Relaxed structures from a DFT study of Sn on Si's site at the Frank partial of interstitial type in Si (Fd-3m)

They can include metastable forms and reference structures, such as a clean host or a free molecule. Learned potentials proposed many of the starting structures, and made any amorphous part.

The defect in the dipole's cell (Si623Sn, charge +2), relaxed in r2SCAN:
624
Lattice="20.0514 -20.3168 -0.0005 20.2121 20.3168 -0.0013 0 0 15.3992" pbc="T T T"
Si 25.358 -12.388 0.024
Si 18.643 -9.756 0.019
Si 14.113 -9.165 0.004
Si 20.892 -9.008 0.04
Si 14.131 -6.773 0.042
Si 25.558 6.785 0.038
Si 18.797 9.015 0.037
Si 25.577 9.178 0
Si 21.045 9.765 0.015
Si 14.335 12.392 0.019
Si 25.368 -10.043 0.06
Si 27.657 -9.517 0.101
Si 27.649 -7.133 0.115
Si 20.914 -6.658 0.079
Si 29.917 -6.549 0.123
Si 23.193 -5.972 0.099
Si 16.364 -5.899 0.067
Si 23.234 -3.596 0.137
Si 16.378 -3.519 0.117
Si 11.798 -2.816 0.12
Si 18.655 -2.739 0.127
Si 21.031 2.748 0.125
Si 27.891 2.817 0.109
Si 23.308 3.529 0.113
Si 16.45 3.601 0.138
Si 23.324 5.909 0.063
Si 16.493 5.976 0.098
Si 9.772 6.562 0.131
Si 18.772 6.665 0.076
Si 12.04 7.14 0.117
Si 12.034 9.524 0.099
Si 14.323 10.048 0.057
Si 29.934 -4.145 0.165
Si 25.519 -2.889 0.161
Si 18.704 -0.368 0.189
Si 20.978 0.376 0.187
Si 14.163 2.893 0.166
Si 9.758 4.162 0.178
Si 25.484 -0.467 0.28
Si 14.174 0.473 0.277
Si 11.914 -0.297 0.424
Si 27.742 0.291 0.405
Si 8.305 -1.344 1.47
Si 6.018 -1.136 1.597
Si 33.72 1.152 1.626
Si 31.455 1.446 1.618
Si 33.774 -1.115 1.687
Si 5.963 1.127 1.665
Si 3.854 1.962 1.741
Si 37.817 1.981 1.728
Si 22.093 18.347 1.732
Si 19.945 19.159 1.748
Si 19.753 -19.145 1.751
Si 17.56 -15.994 1.836
Si 6.383 -4.772 1.838
Si 8.501 -3.641 1.838
Si 35.877 -1.952 1.755
Si 33.322 4.81 1.845
Si 22.131 16.005 1.833
Si 24.117 -16.053 1.873
Si 19.756 -15.2 1.856
Si 13.087 -13.186 1.872
Si 26.44 -13.245 1.948
Si 19.751 -12.868 1.899
Si 15.268 -12.221 1.89
Si 21.986 -12.139 1.921
Si 15.273 -9.867 1.927
Si 10.805 -9.577 1.89
Si 17.499 -9.014 1.948
Si 10.854 -7.196 1.888
Si 33.337 -4.757 1.908
Si 35.632 -4.253 1.868
Si 31.194 3.726 1.868
Si 6.364 4.744 1.903
Si 28.835 7.209 1.882
Si 22.192 9.026 1.943
Si 28.884 9.59 1.888
Si 24.419 9.884 1.921
Si 17.705 12.148 1.917
Si 24.428 12.242 1.884
Si 19.94 12.878 1.894
Si 26.61 13.219 1.863
Si 19.936 15.21 1.85
Si 28.736 -10.436 2.029
Si 22.006 -9.804 1.962
Si 24.282 -9.178 1.986
Si 30.996 -7.488 2.034
Si 24.303 -6.814 2.02
Si 17.515 -6.653 1.989
Si 26.585 -6.197 2.043
Si 12.975 -6.034 1.97
Si 19.775 -5.88 2.007
Si 12.965 -3.597 2.035
Si 19.806 -3.517 2.048
Si 15.224 -2.738 2.049
Si 24.462 2.746 2.045
Si 19.879 3.526 2.046
Si 26.724 3.604 2.025
Si 19.913 5.889 2.004
Si 26.715 6.043 1.964
Si 13.106 6.207 2.046
Si 22.174 6.665 1.984
Si 15.388 6.822 2.02
Si 8.695 7.498 2.041
Si 15.409 9.185 1.984
Si 17.685 9.813 1.959
Si 10.955 10.445 2.027
Si 13.257 13.238 1.951
Si 26.62 -3.788 2.076
Si 28.902 -3.143 2.128
Si 22.093 -2.788 2.065
Si 22.108 -0.412 2.123
Si 17.566 0.42 2.121
Si 17.591 2.796 2.065
Si 10.79 3.155 2.137
Si 13.07 3.8 2.082
Si 15.3 -0.342 2.175
Si 24.368 0.352 2.177
Si 28.813 -0.704 2.411
Si 10.88 0.718 2.421
Si 8.831 -0.074 3.333
Si 30.859 0.08 3.371
Si 5.041 -1.927 3.544
Si 32.541 -1.585 3.586
Si 2.885 -1.158 3.647
Si 7.163 1.595 3.583
Si 34.691 1.942 3.565
Si 20.767 -18.338 3.679
Si 36.87 -1.144 3.674
Si 2.853 1.157 3.666
Si 36.839 1.171 3.659
Si 18.951 18.346 3.686
Si 20.831 -15.996 3.776
Si 23.049 -15.256 3.801
Si 16.472 -15.225 3.77
Si 16.431 -12.903 3.811
Si 23.076 -12.941 3.844
Si 18.643 -12.095 3.828
Si 11.952 -10.228 3.819
Si 9.706 -6.544 3.802
Si 5.181 -4.218 3.753
Si 9.727 -4.152 3.786
Si 32.253 -3.875 3.817
Si 7.442 3.885 3.824
Si 29.952 4.194 3.804
Si 34.517 4.233 3.759
Si 29.976 6.577 3.81
Si 32.118 7.725 3.799
Si 25.577 9.177 3.849
Si 27.737 10.247 3.813
Si 21.05 12.107 3.823
Si 27.783 12.612 3.792
Si 16.618 12.949 3.84
Si 23.262 12.916 3.804
Si 23.225 15.238 3.763
Si 16.646 15.264 3.796
Si 18.866 16.004 3.773
Si 25.358 -12.386 3.873
Si 25.37 -10.041 3.909
Si 18.646 -9.754 3.869
Si 14.113 -9.163 3.855
Si 20.894 -9.006 3.89
Si 14.131 -6.772 3.893
Si 20.918 -6.655 3.928
Si 23.197 -5.967 3.948
Si 16.364 -5.899 3.917
Si 23.324 5.909 3.913
Si 16.493 5.976 3.948
Si 18.772 6.665 3.926
Si 25.558 6.784 3.886
Si 18.797 9.016 3.887
Si 12.034 9.525 3.949
Si 21.045 9.766 3.864
Si 14.324 10.044 3.91
Si 14.338 12.387 3.876
Si 27.657 -9.514 3.95
Si 27.651 -7.13 3.964
Si 29.919 -6.552 3.975
Si 29.936 -4.151 4.018
Si 23.239 -3.592 3.986
Si 16.377 -3.519 3.967
Si 25.526 -2.883 4.01
Si 11.797 -2.816 3.969
Si 18.654 -2.739 3.977
Si 18.701 -0.368 4.04
Si 20.973 0.376 4.039
Si 21.031 2.748 3.974
Si 27.891 2.833 3.963
Si 14.162 2.893 4.016
Si 23.309 3.529 3.962
Si 16.449 3.601 3.987
Si 9.758 4.162 4.028
Si 9.773 6.562 3.981
Si 12.04 7.14 3.967
Si 25.512 -0.461 4.12
Si 14.173 0.473 4.126
Si 11.913 -0.297 4.273
Si 27.774 0.311 4.261
Si 8.306 -1.344 5.319
Si 31.395 1.356 5.333
Si 6.019 -1.137 5.446
Si 33.743 -1.114 5.512
Si 5.963 1.127 5.514
Si 33.684 1.15 5.454
Si 19.768 -19.146 5.608
Si 35.853 -1.951 5.589
Si 3.855 1.962 5.589
Si 37.837 1.984 5.59
Si 22.101 18.345 5.586
Si 19.955 19.158 5.605
Si 24.118 -16.053 5.723
Si 17.566 -15.991 5.689
Si 19.76 -15.198 5.707
Si 13.08 -13.205 5.719
Si 19.753 -12.867 5.749
Si 15.262 -12.23 5.739
Si 10.804 -9.573 5.742
Si 10.854 -7.194 5.738
Si 6.383 -4.771 5.687
Si 33.331 -4.735 5.746
Si 35.63 -4.253 5.717
Si 8.502 -3.641 5.687
Si 31.188 3.656 5.691
Si 33.308 4.785 5.689
Si 28.828 7.224 5.741
Si 28.88 9.6 5.743
Si 24.429 12.242 5.733
Si 19.942 12.877 5.745
Si 26.61 13.22 5.712
Si 19.938 15.208 5.702
Si 22.133 16.004 5.684
Si 26.44 -13.244 5.798
Si 21.988 -12.138 5.771
Si 15.27 -9.872 5.776
Si 22.007 -9.803 5.812
Si 24.283 -9.177 5.836
Si 17.498 -9.016 5.797
Si 17.514 -6.655 5.838
Si 12.974 -6.032 5.821
Si 6.364 4.745 5.752
Si 26.712 6.049 5.817
Si 22.173 6.666 5.833
Si 22.192 9.027 5.792
Si 15.409 9.183 5.836
Si 17.685 9.812 5.809
Si 24.419 9.885 5.77
Si 17.706 12.147 5.768
Si 13.254 13.254 5.794
Si 28.737 -10.435 5.878
Si 30.997 -7.489 5.885
Si 24.303 -6.814 5.869
Si 26.585 -6.196 5.892
Si 19.776 -5.88 5.856
Si 26.62 -3.788 5.925
Si 12.964 -3.597 5.885
Si 19.807 -3.517 5.897
Si 22.095 -2.787 5.913
Si 15.223 -2.737 5.899
Si 24.462 2.749 5.894
Si 17.591 2.795 5.915
Si 19.878 3.527 5.895
Si 26.721 3.611 5.878
Si 13.07 3.799 5.931
Si 19.912 5.89 5.853
Si 13.106 6.206 5.895
Si 15.388 6.821 5.871
Si 8.695 7.5 5.891
Si 10.956 10.446 5.877
Si 28.9 -3.144 5.976
Si 22.118 -0.411 5.967
Si 15.297 -0.342 6.024
Si 17.561 0.42 5.97
Si 24.384 0.353 6.017
Si 10.79 3.155 5.987
Si 28.81 -0.704 6.261
Si 10.879 0.718 6.271
Si 8.83 -0.074 7.184
Si 30.864 0.08 7.179
Si 5.048 -1.929 7.395
Si 32.54 -1.585 7.431
Si 7.162 1.595 7.433
Si 34.665 1.939 7.399
Si 20.779 -18.337 7.533
Si 2.894 -1.158 7.498
Si 36.849 -1.145 7.512
Si 2.863 1.157 7.518
Si 36.819 1.171 7.497
Si 18.936 18.348 7.53
Si 20.835 -15.995 7.627
Si 16.467 -15.227 7.618
Si 5.183 -4.22 7.604
Si 9.727 -4.151 7.637
Si 29.962 4.171 7.636
Si 34.511 4.23 7.605
Si 29.982 6.562 7.649
Si 32.118 7.719 7.646
Si 27.781 12.619 7.644
Si 23.227 15.237 7.614
Si 16.644 15.265 7.645
Si 18.863 16.005 7.622
Si 23.052 -15.255 7.651
Si 16.429 -12.905 7.66
Si 23.077 -12.94 7.693
Si 25.359 -12.386 7.723
Si 18.641 -12.096 7.677
Si 11.952 -10.232 7.667
Si 18.645 -9.756 7.719
Si 14.112 -9.165 7.703
Si 20.893 -9.007 7.739
Si 14.13 -6.773 7.742
Si 9.704 -6.542 7.652
Si 32.251 -3.873 7.667
Si 7.442 3.885 7.674
Si 25.554 6.788 7.737
Si 18.798 9.015 7.737
Si 25.575 9.18 7.699
Si 21.046 9.765 7.715
Si 27.731 10.256 7.665
Si 21.052 12.105 7.673
Si 14.334 12.395 7.72
Si 23.264 12.915 7.655
Si 16.617 12.951 7.689
Si 25.37 -10.041 7.759
Si 27.658 -9.515 7.799
Si 27.651 -7.131 7.814
Si 20.917 -6.656 7.777
Si 29.918 -6.551 7.824
Si 23.196 -5.969 7.797
Si 16.363 -5.899 7.766
Si 23.237 -3.593 7.834
Si 16.377 -3.52 7.816
Si 11.797 -2.815 7.819
Si 18.653 -2.74 7.825
Si 21.029 2.748 7.823
Si 27.89 2.831 7.812
Si 23.306 3.531 7.811
Si 16.449 3.6 7.838
Si 23.322 5.911 7.762
Si 16.494 5.974 7.798
Si 9.773 6.562 7.83
Si 18.772 6.664 7.776
Si 12.041 7.14 7.817
Si 12.034 9.524 7.798
Si 14.322 10.05 7.757
Si 29.934 -4.151 7.866
Si 25.523 -2.883 7.859
Si 18.7 -0.368 7.886
Si 20.973 0.376 7.881
Si 14.162 2.893 7.866
Si 9.758 4.162 7.878
Si 25.51 -0.462 7.967
Si 14.172 0.473 7.977
Si 11.913 -0.297 8.124
Si 27.771 0.311 8.107
Si 31.398 1.361 9.141
Si 8.307 -1.343 9.172
Si 6.021 -1.137 9.299
Si 33.686 1.151 9.303
Si 35.849 -1.951 9.437
Si 33.739 -1.113 9.361
Si 5.965 1.127 9.366
Si 3.857 1.962 9.443
Si 37.83 1.983 9.426
Si 22.099 18.345 9.43
Si 19.953 19.158 9.445
Si 19.763 -19.146 9.451
Si 17.565 -15.993 9.535
Si 6.383 -4.771 9.54
Si 8.502 -3.641 9.539
Si 31.186 3.655 9.536
Si 33.306 4.783 9.538
Si 19.939 15.208 9.55
Si 22.134 16.004 9.532
Si 24.118 -16.053 9.573
Si 19.759 -15.199 9.555
Si 13.079 -13.207 9.568
Si 26.44 -13.245 9.647
Si 19.752 -12.868 9.598
Si 15.261 -12.231 9.588
Si 21.987 -12.139 9.621
Si 15.269 -9.874 9.626
Si 10.804 -9.574 9.588
Si 17.496 -9.017 9.646
Si 10.854 -7.194 9.587
Si 33.327 -4.734 9.597
Si 35.628 -4.252 9.567
Si 6.365 4.744 9.602
Si 28.828 7.221 9.577
Si 22.192 9.026 9.644
Si 28.88 9.599 9.586
Si 24.418 9.885 9.622
Si 17.706 12.147 9.616
Si 24.429 12.242 9.585
Si 19.942 12.877 9.594
Si 26.61 13.22 9.565
Si 13.252 13.254 9.644
Si 28.736 -10.436 9.727
Si 22.005 -9.804 9.661
Si 24.282 -9.179 9.685
Si 30.996 -7.491 9.733
Si 24.301 -6.816 9.718
Si 17.513 -6.656 9.687
Si 26.582 -6.199 9.741
Si 12.974 -6.033 9.67
Si 19.774 -5.882 9.705
Si 12.965 -3.597 9.734
Si 19.805 -3.519 9.746
Si 15.224 -2.738 9.748
Si 24.458 2.748 9.742
Si 19.879 3.526 9.745
Si 26.717 3.612 9.724
Si 19.912 5.889 9.704
Si 26.711 6.049 9.664
Si 13.106 6.206 9.745
Si 22.174 6.665 9.684
Si 15.388 6.821 9.718
Si 8.695 7.498 9.74
Si 15.409 9.183 9.682
Si 17.685 9.812 9.658
Si 10.955 10.443 9.726
Si 26.615 -3.792 9.773
Si 28.895 -3.146 9.822
Si 22.091 -2.789 9.761
Si 22.106 -0.413 9.811
Si 17.566 0.42 9.82
Si 17.591 2.795 9.765
Si 10.79 3.156 9.837
Si 13.07 3.799 9.782
Si 15.3 -0.342 9.874
Si 24.364 0.351 9.855
Si 28.8 -0.705 10.101
Si 10.88 0.718 10.122
Si 8.832 -0.074 11.035
Si 30.861 0.087 10.985
Si 5.041 -1.928 11.245
Si 34.678 1.934 11.247
Si 32.53 -1.583 11.279
Si 2.886 -1.158 11.347
Si 36.83 1.17 11.341
Si 7.164 1.595 11.284
Si 20.768 -18.339 11.381
Si 36.863 -1.145 11.351
Si 2.854 1.157 11.367
Si 18.946 18.345 11.374
Si 20.831 -15.996 11.476
Si 23.049 -15.257 11.501
Si 16.468 -15.229 11.465
Si 16.428 -12.906 11.508
Si 23.075 -12.942 11.543
Si 18.64 -12.098 11.526
Si 11.951 -10.23 11.515
Si 9.706 -6.544 11.502
Si 5.181 -4.218 11.454
Si 9.728 -4.152 11.487
Si 32.245 -3.874 11.517
Si 7.442 3.885 11.524
Si 29.949 4.186 11.474
Si 34.513 4.226 11.451
Si 29.974 6.572 11.491
Si 32.116 7.723 11.492
Si 25.577 9.178 11.55
Si 27.736 10.247 11.515
Si 21.05 12.106 11.523
Si 27.783 12.612 11.494
Si 16.618 12.95 11.538
Si 23.262 12.916 11.505
Si 23.225 15.238 11.464
Si 16.646 15.265 11.493
Si 18.865 16.004 11.47
Si 25.357 -12.388 11.573
Si 25.367 -10.044 11.608
Si 18.643 -9.757 11.568
Si 27.656 -9.519 11.649
Si 14.112 -9.164 11.553
Si 20.891 -9.009 11.589
Si 14.13 -6.773 11.591
Si 20.914 -6.658 11.627
Si 23.192 -5.973 11.646
Si 16.364 -5.899 11.616
Si 23.324 5.909 11.613
Si 16.493 5.976 11.647
Si 18.772 6.664 11.626
Si 25.557 6.785 11.588
Si 18.797 9.015 11.587
Si 12.034 9.524 11.649
Si 21.045 9.766 11.565
Si 14.323 10.044 11.604
Si 14.337 12.387 11.564
Si 27.646 -7.136 11.663
Si 29.915 -6.558 11.672
Si 29.927 -4.16 11.71
Si 23.231 -3.597 11.683
Si 16.377 -3.519 11.666
Si 25.516 -2.891 11.706
Si 11.798 -2.816 11.669
Si 18.654 -2.74 11.676
Si 18.703 -0.368 11.738
Si 20.977 0.376 11.735
Si 21.031 2.748 11.674
Si 27.881 2.835 11.659
Si 14.163 2.893 11.716
Si 23.308 3.529 11.662
Si 16.449 3.601 11.687
Si 9.758 4.162 11.728
Si 9.772 6.562 11.68
Si 12.04 7.14 11.667
Si 25.478 -0.468 11.801
Si 14.174 0.473 11.826
Si 27.72 0.31 11.92
Si 11.914 -0.297 11.973
Si 31.418 1.439 12.877
Si 8.306 -1.344 13.021
Si 6.019 -1.137 13.147
Si 33.679 1.144 13.142
Si 33.754 -1.122 13.198
Si 5.963 1.127 13.215
Si 19.756 -19.146 13.304
Si 35.864 -1.952 13.273
Si 3.854 1.962 13.29
Si 37.821 1.98 13.282
Si 22.094 18.346 13.283
Si 19.945 19.158 13.298
Si 24.117 -16.053 13.423
Si 17.56 -15.995 13.386
Si 19.755 -15.201 13.406
Si 13.083 -13.192 13.415
Si 19.749 -12.87 13.448
Si 15.265 -12.224 13.436
Si 10.804 -9.576 13.44
Si 10.854 -7.196 13.437
Si 6.383 -4.772 13.388
Si 33.334 -4.753 13.434
Si 35.63 -4.252 13.413
Si 8.502 -3.642 13.388
Si 31.195 3.695 13.365
Si 33.315 4.802 13.379
Si 28.834 7.211 13.435
Si 28.884 9.591 13.44
Si 24.428 12.241 13.434
Si 19.94 12.878 13.444
Si 26.61 13.219 13.413
Si 19.936 15.209 13.401
Si 22.132 16.005 13.383
Si 26.439 -13.245 13.498
Si 21.984 -12.143 13.471
Si 15.272 -9.869 13.475
Si 22 -9.809 13.511
Si 24.276 -9.187 13.535
Si 17.498 -9.015 13.496
Si 17.514 -6.654 13.537
Si 12.975 -6.034 13.52
Si 6.364 4.744 13.452
Si 26.714 6.046 13.516
Si 22.174 6.665 13.534
Si 22.192 9.026 13.493
Si 15.409 9.185 13.533
Si 17.685 9.813 13.508
Si 24.419 9.884 13.471
Si 17.705 12.148 13.466
Si 13.256 13.241 13.485
Si 28.736 -10.436 13.578
Si 30.996 -7.489 13.584
Si 24.29 -6.827 13.569
Si 26.569 -6.217 13.592
Si 19.775 -5.881 13.556
Si 26.594 -3.817 13.623
Si 12.965 -3.597 13.584
Si 19.806 -3.518 13.597
Si 22.093 -2.789 13.613
Si 15.224 -2.738 13.598
Si 24.462 2.747 13.594
Si 17.591 2.796 13.615
Si 19.879 3.526 13.595
Si 26.721 3.609 13.579
Si 13.07 3.799 13.631
Si 19.913 5.889 13.554
Si 13.106 6.206 13.595
Si 15.388 6.822 13.569
Si 8.695 7.498 13.59
Si 10.955 10.444 13.577
Si 28.866 -3.181 13.662
Si 22.114 -0.412 13.667
Si 15.3 -0.342 13.724
Si 17.566 0.42 13.67
Si 24.378 0.351 13.716
Si 10.79 3.155 13.687
Si 28.628 -0.771 13.889
Si 10.88 0.718 13.971
Si 8.831 -0.074 14.884
Sn 30.822 0.084 14.911
Si 5.042 -1.928 15.094
Si 7.163 1.595 15.133
Si 34.645 1.945 15.093
Si 20.77 -18.339 15.23
Si 32.659 -1.685 15.152
Si 2.887 -1.158 15.197
Si 36.842 -1.144 15.209
Si 2.855 1.157 15.217
Si 36.802 1.172 15.194
Si 18.932 18.351 15.228
Si 20.831 -15.996 15.326
Si 16.463 -15.228 15.316
Si 5.182 -4.219 15.303
Si 9.728 -4.153 15.336
Si 29.973 4.154 15.335
Si 34.502 4.237 15.302
Si 29.987 6.551 15.348
Si 32.12 7.719 15.345
Si 27.783 12.613 15.343
Si 23.225 15.238 15.313
Si 16.644 15.266 15.343
Si 18.862 16.008 15.321
Si 23.049 -15.256 15.351
Si 16.427 -12.904 15.359
Si 23.075 -12.942 15.393
Si 18.64 -12.097 15.377
Si 11.952 -10.232 15.366
Si 9.706 -6.544 15.352
Si 32.264 -3.937 15.371
Si 7.442 3.885 15.374
Si 27.736 10.248 15.364
Si 21.05 12.106 15.373
Si 23.262 12.916 15.354
Si 16.616 12.951 15.388
